Relaxed structures: YCu3Al2

In YCu3Al2, every Al atom was replaced by Si, Zn or Ga. Each began in the structure of YCu3Al2, and the atoms and the lattice relaxed within its symmetry.

YCu3Al2 (Cmmm), relaxed in OFR2 (VASP):
{"group": "Cmmm", "cell": {"a": 5.217, "b": 8.69, "c": 4.084}, "sites": [["Al", "4f", 0.25, 0.25, 0.5], ["Cu", "2c", 0, 0.5, 0.5], ["Cu", "4i", 0, 0.3374, 0], ["Y", "2a", 0, 0, 0]]}

YCu3Al2 (Cmmm), relaxed in LDA (SIESTA):
{"group": "Cmmm", "cell": {"a": 5.154, "b": 8.535, "c": 4.064}, "sites": [["Al", "4f", 0.25, 0.25, 0.5], ["Cu", "2c", 0, 0.5, 0.5], ["Cu", "4i", 0, 0.3392, 0], ["Y", "2a", 0, 0, 0]]}

YCu3Si2 (Cmmm), relaxed in PBEsol (our DFT code):
{"group": "Cmmm", "cell": {"a": 5.077, "b": 8.623, "c": 3.934}, "sites": [["Cu", "2c", 0, 0.5, 0.5], ["Cu", "4i", 0, 0.3309, 0], ["Si", "4f", 0.25, 0.25, 0.5], ["Y", "2a", 0, 0, 0]]}

YCu3Si2 (Cmmm), relaxed in HSE06 (our DFT code):
{"group": "Cmmm", "cell": {"a": 5.115, "b": 8.711, "c": 3.985}, "sites": [["Cu", "2c", 0, 0.5, 0.5], ["Cu", "4i", 0, 0.3314, 0], ["Si", "4f", 0.25, 0.25, 0.5], ["Y", "2a", 0, 0, 0]]}

YCu3Zn2 (Cmmm), relaxed in PBEsol (our DFT code):
{"group": "Cmmm", "cell": {"a": 5.06, "b": 8.657, "c": 4.104}, "sites": [["Cu", "2c", 0, 0.5, 0.5], ["Cu", "4i", 0, 0.3369, 0], ["Y", "2a", 0, 0, 0], ["Zn", "4f", 0.25, 0.25, 0.5]]}

YCu3Zn2 (Cmmm), relaxed in HSE06 (our DFT code):
{"group": "Cmmm", "cell": {"a": 5.145, "b": 8.804, "c": 4.211}, "sites": [["Cu", "2c", 0, 0.5, 0.5], ["Cu", "4i", 0, 0.3365, 0], ["Y", "2a", 0, 0, 0], ["Zn", "4f", 0.25, 0.25, 0.5]]}

YCu3Ga2 (Cmmm), relaxed in OFR2 (VASP):
{"group": "Cmmm", "cell": {"a": 5.156, "b": 8.668, "c": 4.068}, "sites": [["Cu", "2c", 0, 0.5, 0.5], ["Cu", "4i", 0, 0.3379, 0], ["Ga", "4f", 0.25, 0.25, 0.5], ["Y", "2a", 0, 0, 0]]}

YCu3Ga2 (Cmmm), relaxed in LDA (SIESTA):
{"group": "Cmmm", "cell": {"a": 5.104, "b": 8.538, "c": 4.05}, "sites": [["Cu", "2c", 0, 0.5, 0.5], ["Cu", "4i", 0, 0.3399, 0], ["Ga", "4f", 0.25, 0.25, 0.5], ["Y", "2a", 0, 0, 0]]}

YCu3Ga2 (Cmmm), held on the lattice of YCu3Al2, relaxed in r2SCAN (our DFT code):
{"group": "Cmmm", "cell": {"a": 5.238, "b": 8.746, "c": 4.102}, "sites": [["Cu", "2c", 0, 0.5, 0.5], ["Cu", "4i", 0, 0.3386, 0], ["Ga", "4f", 0.25, 0.25, 0.5], ["Y", "2a", 0, 0, 0]]}

YCu3Ga2 (Cmmm), held on the lattice of YCu3Al2, relaxed in PBEsol (our DFT code):
{"group": "Cmmm", "cell": {"a": 5.223, "b": 8.665, "c": 4.089}, "sites": [["Cu", "2c", 0, 0.5, 0.5], ["Cu", "4i", 0, 0.3388, 0], ["Ga", "4f", 0.25, 0.25, 0.5], ["Y", "2a", 0, 0, 0]]}

YCu3Ga2 (Cmmm), held on the lattice of YCu3Al2, relaxed in HSE06 (our DFT code):
{"group": "Cmmm", "cell": {"a": 5.259, "b": 8.838, "c": 4.133}, "sites": [["Cu", "2c", 0, 0.5, 0.5], ["Cu", "4i", 0, 0.3372, 0], ["Ga", "4f", 0.25, 0.25, 0.5], ["Y", "2a", 0, 0, 0]]}
